Relaxed crystal structures

Th (Pm-3n), relaxed in PBE:
{"group": "Pm-3n", "cell": {"a": 6.401}, "sites": [["Th", "6c", 0.25, 0, 0.5], ["Th", "2a", 0, 0, 0]]}

Th5Sn3 (I4/mcm), relaxed in PBE:
{"group": "I4/mcm", "cell": {"a": 12.549, "c": 6.229}, "sites": [["Th", "4b", 0, 0.5, 0.25], ["Th", "16k", 0.0795, 0.2175, 0], ["Sn", "4a", 0, 0, 0.25], ["Sn", "8h", 0.1631, 0.6631, 0]]}

Th4Sn3 (I-43d), relaxed in PBE:
{"group": "I-43d", "cell": {"a": 9.559}, "sites": [["Th", "16c", 0.0718, 0.0718, 0.0718], ["Sn", "12a", 0.375, 0, 0.25]]}

Th10Sn7 (P-31m), relaxed in PBE:
{"group": "P-31m", "cell": {"a": 9.588, "c": 6.573}, "sites": [["Th", "2c", "1/3", "2/3", 0], ["Th", "2d", "1/3", "2/3", 0.5], ["Th", "6k", 0.271, 0, 0.2611], ["Sn", "6k", 0.6184, 0, 0.2443], ["Sn", "1a", 0, 0, 0]]}
